Relaxed crystal structures

Pb16PdZr3Ti12O48 (I4mm), relaxed in r2SCANh:
{"group": "I4mm", "cell": {"a": 11.091, "c": 17.063}, "sites": [["Pd", "2a", 0, 0, 0.1553], ["Zr", "2a", 0, 0, 0.6384], ["Zr", "4b", 0, 0.5, 0.3921], ["Ti", "2a", 0, 0, 0.3856], ["Ti", "2a", 0, 0, 0.8797], ["Ti", "4b", 0, 0.5, 0.1349], ["Ti", "8c", 0.2488, 0.2488, 0.1361], ["Ti", "8c", 0.2508, 0.2508, 0.3861], ["Pb", "8d", 0.2343, 0, 0.0041], ["Pb", "8d", 0.2432, 0, 0.4985], ["Pb", "8d", 0.2556, 0, 0.2493], ["Pb", "8d", 0.2605, 0, 0.7484], ["O", "2a", 0, 0, 0.0418], ["O", "2a", 0, 0, 0.5234], ["O", "4b", 0, 0.5, 0.277], ["O", "2a", 0, 0, 0.2804], ["O", "2a", 0, 0, 0.7779], ["O", "4b", 0, 0.5, 0.0323], ["O", "8c", 0.2477, 0.2477, 0.0344], ["O", "8c", 0.2509, 0.2509, 0.2839], ["O", "8c", 0.1243, 0.1243, 0.4066], ["O", "8c", 0.1222, 0.1222, 0.9087], ["O", "16e", 0.1241, 0.3752, 0.1576], ["O", "8c", 0.1265, 0.1265, 0.1611], ["O", "8c", 0.1306, 0.1306, 0.6583], ["O", "16e", 0.1302, 0.3693, 0.4112]]}

Pb15PtZr4Ti12O48 (Cm), relaxed in r2SCANh:
{"group": "Im", "cell": {"a": 11.105, "b": 11.125, "c": 17.342, "beta": 89.99}, "sites": [["Pt", "2a", 0.2476, 0, 0.4203], ["Pb", "2a", 0.7579, 0, 0.5035], ["Pb", "4b", 0.0051, 0.2382, 0.5031], ["Pb", "2a", 0.2424, 0, 0.0015], ["Pb", "2a", 0.76, 0, 0.004], ["Pb", "4b", 0.0012, 0.2396, 0.004], ["Pb", "2a", 0.2619, 0, 0.2471], ["Pb", "2a", 0.7394, 0, 0.25], ["Pb", "4b", -0.0003, 0.261, 0.25], ["Pb", "2a", 0.2599, 0, 0.748], ["Pb", "2a", 0.7431, 0, 0.7484], ["Pb", "4b", 0.0015, 0.2582, 0.7494], ["Zr", "2a", -0.0006, 0, 0.1455], ["Zr", "2a", 0.0027, 0, 0.6392], ["Zr", "2a", 0.5023, 0, 0.3962], ["Zr", "2a", 0.4977, 0, 0.8937], ["Ti", "2a", 0.9893, 0, 0.3863], ["Ti", "2a", 0.0021, 0, 0.8854], ["Ti", "2a", 0.5009, 0, 0.1349], ["Ti", "2a", 0.4988, 0, 0.6337], ["Ti", "4b", 0.2503, 0.2513, 0.1375], ["Ti", "4b", 0.7508, 0.2505, 0.1357], ["Ti", "4b", 0.2519, 0.2587, 0.3882], ["Ti", "4b", 0.7491, 0.2518, 0.3886], ["O", "2a", -0.0055, 0, 0.0327], ["O", "2a", 0.9879, 0, 0.5279], ["O", "2a", 0.4938, 0, 0.2835], ["O", "2a", 0.4937, 0, 0.7811], ["O", "2a", -0.0023, 0, 0.2855], ["O", "2a", 0.0037, 0, 0.785], ["O", "2a", 0.5028, 0, 0.0343], ["O", "2a", 0.508, 0, 0.5338], ["O", "4b", 0.2487, 0.2537, 0.0376], ["O", "4b", 0.7496, 0.2379, 0.0367], ["O", "4b", 0.2517, 0.2502, 0.2885], ["O", "4b", 0.749, 0.255, 0.2888], ["O", "4b", 0.1211, 0.1273, 0.4104], ["O", "4b", 0.8747, 0.125, 0.4085], ["O", "4b", 0.1233, 0.1233, 0.9124], ["O", "4b", 0.8763, 0.1232, 0.9091], ["O", "4b", 0.1242, 0.377, 0.1606], ["O", "4b", 0.8768, 0.3745, 0.1579], ["O", "4b", 0.3768, 0.1256, 0.1577], ["O", "4b", 0.6236, 0.1231, 0.1611], ["O", "4b", 0.128, 0.1329, 0.1618], ["O", "4b", 0.8681, 0.1295, 0.1655], ["O", "4b", 0.1282, 0.1325, 0.6608], ["O", "4b", 0.8699, 0.1283, 0.6637], ["O", "4b", 0.128, 0.37, 0.4123], ["O", "4b", 0.8683, 0.3706, 0.4164], ["O", "4b", 0.3712, 0.1351, 0.4176], ["O", "4b", 0.6288, 0.1317, 0.413]]}

Pb15PdZr4Ti12O48 (Cm), relaxed in r2SCANh:
{"group": "Im", "cell": {"a": 11.108, "b": 11.117, "c": 17.331, "beta": 90}, "sites": [["Pd", "2a", 0.2451, 0, 0.4228], ["Pb", "2a", 0.7589, 0, 0.5035], ["Pb", "4b", 0.0053, 0.2376, 0.5026], ["Pb", "2a", 0.2422, 0, 0.0016], ["Pb", "2a", 0.7598, 0, 0.0036], ["Pb", "4b", 0.0005, 0.2403, 0.0032], ["Pb", "2a", 0.2622, 0, 0.2466], ["Pb", "2a", 0.7399, 0, 0.2498], ["Pb", "4b", -0.0003, 0.2609, 0.2501], ["Pb", "2a", 0.2599, 0, 0.7483], ["Pb", "2a", 0.7429, 0, 0.7488], ["Pb", "4b", 0.0017, 0.2583, 0.7496], ["Zr", "2a", -0.0007, 0, 0.1451], ["Zr", "2a", 0.0026, 0, 0.6396], ["Zr", "2a", 0.5031, 0, 0.3958], ["Zr", "2a", 0.4979, 0, 0.8939], ["Ti", "2a", 0.99, 0, 0.3859], ["Ti", "2a", 0.0023, 0, 0.8855], ["Ti", "2a", 0.5013, 0, 0.1351], ["Ti", "2a", 0.4988, 0, 0.6337], ["Ti", "4b", 0.2501, 0.2513, 0.1377], ["Ti", "4b", 0.7509, 0.2509, 0.1355], ["Ti", "4b", 0.2517, 0.2577, 0.3883], ["Ti", "4b", 0.7493, 0.2518, 0.3885], ["O", "2a", -0.0045, 0, 0.0323], ["O", "2a", 0.9885, 0, 0.5281], ["O", "2a", 0.4954, 0, 0.283], ["O", "2a", 0.4944, 0, 0.7811], ["O", "2a", -0.0036, 0, 0.2851], ["O", "2a", 0.0033, 0, 0.785], ["O", "2a", 0.5024, 0, 0.0344], ["O", "2a", 0.5073, 0, 0.5337], ["O", "4b", 0.2485, 0.253, 0.0378], ["O", "4b", 0.7495, 0.2396, 0.0364], ["O", "4b", 0.2513, 0.2509, 0.2885], ["O", "4b", 0.7493, 0.2544, 0.2886], ["O", "4b", 0.12, 0.127, 0.4094], ["O", "4b", 0.8739, 0.1247, 0.4089], ["O", "4b", 0.1234, 0.1232, 0.9121], ["O", "4b", 0.8763, 0.1236, 0.9093], ["O", "4b", 0.124, 0.3767, 0.1605], ["O", "4b", 0.8767, 0.3747, 0.158], ["O", "4b", 0.3762, 0.1249, 0.1585], ["O", "4b", 0.6236, 0.1234, 0.1607], ["O", "4b", 0.1287, 0.1319, 0.1626], ["O", "4b", 0.8682, 0.1298, 0.1648], ["O", "4b", 0.1284, 0.1323, 0.6612], ["O", "4b", 0.87, 0.1286, 0.6636], ["O", "4b", 0.1283, 0.37, 0.4127], ["O", "4b", 0.8685, 0.3705, 0.4161], ["O", "4b", 0.3698, 0.1328, 0.4164], ["O", "4b", 0.6284, 0.1322, 0.4131]]}

Pb16Zr4Ti12O47Se (I4mm), relaxed in r2SCANh:
{"group": "I4mm", "cell": {"a": 11.025, "c": 18.377}, "sites": [["Se", "2a", 0, 0, 0.036], ["Zr", "2a", 0, 0, 0.1757], ["Zr", "2a", 0, 0, 0.635], ["Zr", "4b", 0, 0.5, 0.3879], ["Ti", "2a", 0, 0, 0.3878], ["Ti", "2a", 0, 0, 0.8796], ["Ti", "4b", 0, 0.5, 0.1326], ["Ti", "8c", 0.2477, 0.2477, 0.1378], ["Ti", "8c", 0.2535, 0.2535, 0.3833], ["Pb", "8d", 0.2507, 0, 0.9972], ["Pb", "8d", 0.2419, 0, 0.4937], ["Pb", "8d", 0.2719, 0, 0.2502], ["Pb", "8d", 0.2526, 0, 0.7444], ["O", "2a", 0, 0, 0.5304], ["O", "4b", 0, 0.5, 0.283], ["O", "2a", 0, 0, 0.2913], ["O", "2a", 0, 0, 0.7845], ["O", "4b", 0, 0.5, 0.0381], ["O", "8c", 0.2417, 0.2417, 0.0441], ["O", "8c", 0.2523, 0.2523, 0.2896], ["O", "8c", 0.1236, 0.1236, 0.4121], ["O", "8c", 0.1251, 0.1251, 0.9044], ["O", "16e", 0.1232, 0.3764, 0.1609], ["O", "8c", 0.132, 0.132, 0.1741], ["O", "8c", 0.1297, 0.1297, 0.6623], ["O", "16e", 0.1277, 0.3678, 0.4119]]}

Pb16PdZr4Ti11O48 (Fmm2), relaxed in r2SCANh:
{"group": "Fmm2", "cell": {"a": 15.762, "b": 15.769, "c": 16.974}, "sites": [["Pd", "4a", 0, 0, 0.1551], ["Ti", "4a", 0, 0, 0.3853], ["Ti", "4a", 0, 0, 0.6354], ["Ti", "4a", 0, 0, 0.8846], ["Ti", "8b", 0.25, 0.25, 0.1359], ["Ti", "8b", 0.25, 0.25, 0.3899], ["Zr", "8c", 0, 0.251, 0.1428], ["Ti", "8d", 0.2514, 0, 0.1365], ["Ti", "8c", 0, 0.2507, 0.3868], ["Zr", "8d", 0.2499, 0, 0.3933], ["Pb", "16e", 0.1158, 0.1232, 0.0048], ["Pb", "16e", 0.1205, 0.1309, 0.4992], ["Pb", "16e", 0.1326, 0.1238, 0.2515], ["Pb", "16e", 0.1297, 0.1216, 0.7507], ["O", "4a", 0, 0, 0.0413], ["O", "4a", 0, 0, 0.2806], ["O", "4a", 0, 0, 0.533], ["O", "4a", 0, 0, 0.783], ["O", "8b", 0.25, 0.25, 0.034], ["O", "8b", 0.25, 0.25, 0.2866], ["O", "8c", 0, 0.2507, 0.0269], ["O", "8d", 0.2514, 0, 0.2775], ["O", "8d", 0.2486, 0, 0.033], ["O", "8c", 0, 0.2527, 0.283], ["O", "8c", 0, 0.1237, 0.1595], ["O", "8c", 0, 0.3807, 0.161], ["O", "16e", 0.1304, 0.2513, 0.162], ["O", "8d", 0.127, 0, 0.1613], ["O", "8d", 0.3737, 0, 0.1569], ["O", "16e", 0.2496, 0.1246, 0.1588], ["O", "8c", 0, 0.1251, 0.4064], ["O", "8c", 0, 0.3759, 0.4097], ["O", "16e", 0.1236, 0.25, 0.4087], ["O", "8d", 0.1194, 0, 0.4094], ["O", "8d", 0.3809, 0, 0.4128], ["O", "16e", 0.2492, 0.1295, 0.4118]]}

Pb16Zr3Ti12TeO48 (I4mm), relaxed in r2SCANh:
{"group": "I4mm", "cell": {"a": 11.066, "c": 17.818}, "sites": [["Te", "2a", 0, 0, 0.1427], ["Zr", "2a", 0, 0, 0.6386], ["Zr", "4b", 0, 0.5, 0.3883], ["Ti", "2a", 0, 0, 0.3888], ["Ti", "2a", 0, 0, 0.8797], ["Ti", "4b", 0, 0.5, 0.1307], ["Ti", "8c", 0.2519, 0.2519, 0.1317], ["Ti", "8c", 0.2494, 0.2494, 0.3855], ["Pb", "8d", 0.2426, 0, -0.0048], ["Pb", "8d", 0.243, 0, 0.4967], ["Pb", "8d", 0.2604, 0, 0.2443], ["Pb", "8d", 0.2593, 0, 0.7453], ["O", "2a", 0, 0, 0.0375], ["O", "2a", 0, 0, 0.5298], ["O", "4b", 0, 0.5, 0.2792], ["O", "2a", 0, 0, 0.2936], ["O", "2a", 0, 0, 0.7825], ["O", "4b", 0, 0.5, 0.0331], ["O", "8c", 0.2516, 0.2516, 0.0348], ["O", "8c", 0.2486, 0.2486, 0.2885], ["O", "8c", 0.1255, 0.1255, 0.4114], ["O", "8c", 0.123, 0.123, 0.9087], ["O", "16e", 0.1245, 0.3768, 0.157], ["O", "8c", 0.1341, 0.1341, 0.1578], ["O", "8c", 0.1296, 0.1296, 0.6624], ["O", "16e", 0.1301, 0.3709, 0.4118]]}

Pb16PdZr3Ti12O48 (P4mm), relaxed in r2SCANh:
{"group": "P4mm", "cell": {"a": 11.085, "c": 8.55}, "sites": [["Pd", "1a", 0, 0, 0.3063], ["Zr", "1b", 0.5, 0.5, 0.2814], ["Zr", "2c", 0.5, 0, 0.7845], ["Ti", "1a", 0, 0, 0.7597], ["Ti", "1b", 0.5, 0.5, 0.7679], ["Ti", "2c", 0.5, 0, 0.2689], ["Ti", "4d", 0.2486, 0.2486, 0.2718], ["Ti", "4d", 0.2494, 0.2494, 0.772], ["Pb", "4e", 0.2347, 0, 0.0075], ["Pb", "4f", 0.258, 0.5, 0.9971], ["Pb", "4e", 0.2575, 0, 0.4962], ["Pb", "4f", 0.2407, 0.5, 0.4984], ["O", "1a", 0, 0, 0.0801], ["O", "1a", 0, 0, 0.5538], ["O", "1b", 0.5, 0.5, 0.0527], ["O", "1b", 0.5, 0.5, 0.5623], ["O", "2c", 0.5, 0, 0.5545], ["O", "2c", 0.5, 0, 0.0644], ["O", "4d", 0.2486, 0.2486, 0.0689], ["O", "4d", 0.2479, 0.2479, 0.5681], ["O", "4d", 0.1265, 0.1265, 0.3181], ["O", "4d", 0.3691, 0.3691, 0.3199], ["O", "8g", 0.1241, 0.3752, 0.3152], ["O", "4d", 0.1217, 0.1217, 0.8171], ["O", "4d", 0.3755, 0.3755, 0.8135], ["O", "8g", 0.1306, 0.3697, 0.8227]]}

Pb16PdZr3Ti12O48 (P4mm), relaxed in r2SCANh:
{"group": "P4mm", "cell": {"a": 11.112, "c": 8.438}, "sites": [["Ti", "1a", 0, 0, 0.273], ["Zr", "1b", 0.5, 0.5, 0.2752], ["Zr", "2c", 0.5, 0, 0.7722], ["Ti", "1a", 0, 0, 0.7634], ["Pd", "1b", 0.5, 0.5, 0.7906], ["Ti", "2c", 0.5, 0, 0.2711], ["Ti", "4d", 0.2477, 0.2477, 0.2683], ["Ti", "4d", 0.2482, 0.2482, 0.7672], ["Pb", "4e", 0.2437, 0, 0.9997], ["Pb", "4f", 0.2519, 0.5, 0.9956], ["Pb", "4e", 0.2526, 0, 0.4908], ["Pb", "4f", 0.2498, 0.5, 0.4983], ["O", "1a", 0, 0, 0.0644], ["O", "1a", 0, 0, 0.5577], ["O", "1b", 0.5, 0.5, 0.0381], ["O", "1b", 0.5, 0.5, 0.5558], ["O", "2c", 0.5, 0, 0.5421], ["O", "2c", 0.5, 0, 0.0606], ["O", "4d", 0.2482, 0.2482, 0.062], ["O", "4d", 0.2481, 0.2481, 0.5602], ["O", "4d", 0.124, 0.124, 0.3113], ["O", "4d", 0.37, 0.37, 0.3125], ["O", "8g", 0.1245, 0.3739, 0.3091], ["O", "4d", 0.1238, 0.1238, 0.8116], ["O", "4d", 0.3731, 0.3731, 0.8098], ["O", "8g", 0.1293, 0.37, 0.8166]]}

Pb16PdZr4Ti11O48 (I4mm), relaxed in r2SCANh:
{"group": "I4mm", "cell": {"a": 11.162, "c": 16.882}, "sites": [["Zr", "2a", 0, 0, 0.1449], ["Zr", "2a", 0, 0, 0.6416], ["Zr", "4b", 0, 0.5, 0.3916], ["Pd", "2a", 0, 0, 0.3993], ["Ti", "2a", 0, 0, 0.8841], ["Ti", "4b", 0, 0.5, 0.1376], ["Ti", "8c", 0.25, 0.25, 0.1372], ["Ti", "8c", 0.2515, 0.2515, 0.3871], ["Pb", "8d", 0.2411, 0, 0.0012], ["Pb", "8d", 0.2466, 0, 0.5008], ["Pb", "8d", 0.2511, 0, 0.2532], ["Pb", "8d", 0.2606, 0, 0.7492], ["O", "2a", 0, 0, 0.0286], ["O", "2a", 0, 0, 0.5225], ["O", "4b", 0, 0.5, 0.2758], ["O", "2a", 0, 0, 0.2827], ["O", "2a", 0, 0, 0.7799], ["O", "4b", 0, 0.5, 0.0328], ["O", "8c", 0.2482, 0.2482, 0.0339], ["O", "8c", 0.2506, 0.2506, 0.284], ["O", "8c", 0.1266, 0.1266, 0.409], ["O", "8c", 0.1237, 0.1237, 0.9074], ["O", "16e", 0.1248, 0.3755, 0.158], ["O", "8c", 0.1301, 0.1301, 0.1619], ["O", "8c", 0.1295, 0.1295, 0.659], ["O", "16e", 0.1302, 0.3707, 0.4112]]}

Pb16PdZr3Ti12O48 (Pm), relaxed in r2SCANh:
{"group": "Pm", "cell": {"a": 11.115, "b": 11.104, "c": 8.726, "beta": 89.97}, "sites": [["Pd", "1a", 0.262, 0, 0.3471], ["Pb", "1a", 0.995, 0, 0.2864], ["Zr", "1b", 0.5014, 0.5, 0.283], ["Zr", "1a", 0.4979, 0, 0.7777], ["Zr", "1b", 0.0002, 0.5, 0.786], ["Ti", "1a", 0.0004, 0, 0.7625], ["Ti", "1b", 0.4995, 0.5, 0.7682], ["Ti", "1a", 0.5112, 0, 0.2669], ["Ti", "1b", -0.0027, 0.5, 0.2675], ["Ti", "2c", 0.2484, 0.2574, 0.2758], ["Ti", "2c", 0.7495, 0.2523, 0.2716], ["Ti", "2c", 0.2497, 0.2497, 0.7656], ["Ti", "2c", 0.7496, 0.2503, 0.7737], ["Pb", "1a", 0.2369, 0, 0.9885], ["Pb", "1a", 0.7572, 0, -0.0081], ["Pb", "2c", 0.0009, 0.2383, -0.0055], ["Pb", "1b", 0.2596, 0.5, 0.9946], ["Pb", "1b", 0.7394, 0.5, 0.9964], ["Pb", "2c", 0.4978, 0.2581, 0.9954], ["Pb", "1a", 0.74, 0, 0.5053], ["Pb", "2c", -0.0022, 0.2596, 0.5036], ["Pb", "1b", 0.2407, 0.5, 0.5031], ["Pb", "1b", 0.7582, 0.5, 0.499], ["Pb", "2c", 0.4963, 0.2376, 0.5019], ["O", "1a", 0.0101, 0, 0.0504], ["O", "1a", 0.9909, 0, 0.5653], ["O", "1b", 0.502, 0.5, 0.0598], ["O", "1b", 0.4984, 0.5, 0.5681], ["O", "1a", 0.5133, 0, 0.5568], ["O", "1b", 0.0019, 0.5, 0.5623], ["O", "1a", 0.5049, 0, 0.0675], ["O", "1b", -0.0017, 0.5, 0.0677], ["O", "2c", 0.2479, 0.2481, 0.0783], ["O", "2c", 0.7509, 0.2518, 0.0735], ["O", "2c", 0.2527, 0.2609, 0.569], ["O", "2c", 0.7503, 0.2498, 0.5754], ["O", "2c", 0.1348, 0.1289, 0.3382], ["O", "2c", 0.8712, 0.1367, 0.3316], ["O", "2c", 0.3708, 0.3708, 0.3231], ["O", "2c", 0.6307, 0.3703, 0.3265], ["O", "2c", 0.1229, 0.3754, 0.3167], ["O", "2c", 0.8758, 0.3776, 0.3201], ["O", "2c", 0.3845, 0.1284, 0.3161], ["O", "2c", 0.6283, 0.1242, 0.3157], ["O", "2c", 0.1238, 0.1258, 0.8099], ["O", "2c", 0.8764, 0.124, 0.8168], ["O", "2c", 0.376, 0.3767, 0.8188], ["O", "2c", 0.6238, 0.3756, 0.8174], ["O", "2c", 0.1314, 0.3701, 0.8254], ["O", "2c", 0.8704, 0.3694, 0.8244], ["O", "2c", 0.3726, 0.1334, 0.8192], ["O", "2c", 0.6311, 0.1286, 0.8261]]}

Pb16PdZr3Ti12O48 (P4mm), relaxed in HSEsol:
{"group": "P4mm", "cell": {"a": 11.029, "c": 8.352}, "sites": [["Pd", "1a", 0, 0, 0.3032], ["Zr", "1b", 0.5, 0.5, 0.2797], ["Zr", "2c", 0.5, 0, 0.7832], ["Ti", "1a", 0, 0, 0.7592], ["Ti", "1b", 0.5, 0.5, 0.7686], ["Ti", "2c", 0.5, 0, 0.2695], ["Ti", "4d", 0.2482, 0.2482, 0.2707], ["Ti", "4d", 0.2494, 0.2494, 0.7704], ["Pb", "4e", 0.2346, 0, 0.0076], ["Pb", "4f", 0.2574, 0.5, 0.9972], ["Pb", "4e", 0.2575, 0, 0.4963], ["Pb", "4f", 0.2415, 0.5, 0.4983], ["O", "1a", 0, 0, 0.0734], ["O", "1a", 0, 0, 0.5495], ["O", "1b", 0.5, 0.5, 0.0451], ["O", "1b", 0.5, 0.5, 0.5577], ["O", "2c", 0.5, 0, 0.5472], ["O", "2c", 0.5, 0, 0.06], ["O", "4d", 0.2484, 0.2484, 0.063], ["O", "4d", 0.2477, 0.2477, 0.5617], ["O", "4d", 0.1258, 0.1258, 0.3132], ["O", "4d", 0.3691, 0.3691, 0.3155], ["O", "8g", 0.1242, 0.3749, 0.3117], ["O", "4d", 0.1219, 0.1219, 0.8132], ["O", "4d", 0.3753, 0.3753, 0.8098], ["O", "8g", 0.1306, 0.3699, 0.8182]]}

Pb16PdZr3Ti12O48 (Pm), relaxed in HSEsol:
{"group": "Pm", "cell": {"a": 11.078, "b": 11.069, "c": 8.471, "beta": 89.96}, "sites": [["Pd", "1a", 0.2623, 0, 0.3446], ["Pb", "1a", 0.9954, 0, 0.2865], ["Zr", "1b", 0.5012, 0.5, 0.2818], ["Zr", "1a", 0.4976, 0, 0.7768], ["Zr", "1b", 0.0001, 0.5, 0.7851], ["Ti", "1a", -0.0001, 0, 0.7635], ["Ti", "1b", 0.4993, 0.5, 0.7696], ["Ti", "1a", 0.5106, 0, 0.2683], ["Ti", "1b", -0.0026, 0.5, 0.2687], ["Ti", "2c", 0.2485, 0.2568, 0.2753], ["Ti", "2c", 0.7496, 0.2522, 0.2699], ["Ti", "2c", 0.2495, 0.2498, 0.7641], ["Ti", "2c", 0.7494, 0.2501, 0.7732], ["Pb", "1a", 0.237, 0, 0.9863], ["Pb", "1a", 0.7561, 0, -0.0071], ["Pb", "2c", 0.0012, 0.2387, -0.005], ["Pb", "1b", 0.2589, 0.5, 0.9955], ["Pb", "1b", 0.7394, 0.5, 0.9966], ["Pb", "2c", 0.497, 0.2577, 0.9962], ["Pb", "1a", 0.7398, 0, 0.5054], ["Pb", "2c", -0.003, 0.2602, 0.5037], ["Pb", "1b", 0.2411, 0.5, 0.5034], ["Pb", "1b", 0.7574, 0.5, 0.4996], ["Pb", "2c", 0.4974, 0.2389, 0.5023], ["O", "1a", 0.0112, 0, 0.0443], ["O", "1a", 0.9893, 0, 0.5606], ["O", "1b", 0.5027, 0.5, 0.0511], ["O", "1b", 0.4981, 0.5, 0.5631], ["O", "1a", 0.5143, 0, 0.5487], ["O", "1b", 0.0024, 0.5, 0.5535], ["O", "1a", 0.5036, 0, 0.0626], ["O", "1b", -0.0016, 0.5, 0.0627], ["O", "2c", 0.2481, 0.2468, 0.0719], ["O", "2c", 0.7508, 0.2525, 0.0659], ["O", "2c", 0.2529, 0.2618, 0.5622], ["O", "2c", 0.7501, 0.2491, 0.569], ["O", "2c", 0.1357, 0.1278, 0.3354], ["O", "2c", 0.872, 0.1373, 0.3249], ["O", "2c", 0.3712, 0.3708, 0.3173], ["O", "2c", 0.6307, 0.3705, 0.3224], ["O", "2c", 0.1229, 0.3748, 0.3125], ["O", "2c", 0.8752, 0.3777, 0.3168], ["O", "2c", 0.3842, 0.1283, 0.3141], ["O", "2c", 0.6285, 0.1246, 0.3111], ["O", "2c", 0.1236, 0.1264, 0.8051], ["O", "2c", 0.8761, 0.124, 0.8142], ["O", "2c", 0.3755, 0.3766, 0.8159], ["O", "2c", 0.6239, 0.3753, 0.8133], ["O", "2c", 0.1314, 0.3705, 0.8213], ["O", "2c", 0.8709, 0.3693, 0.819], ["O", "2c", 0.373, 0.1338, 0.8139], ["O", "2c", 0.6311, 0.1281, 0.8222]]}
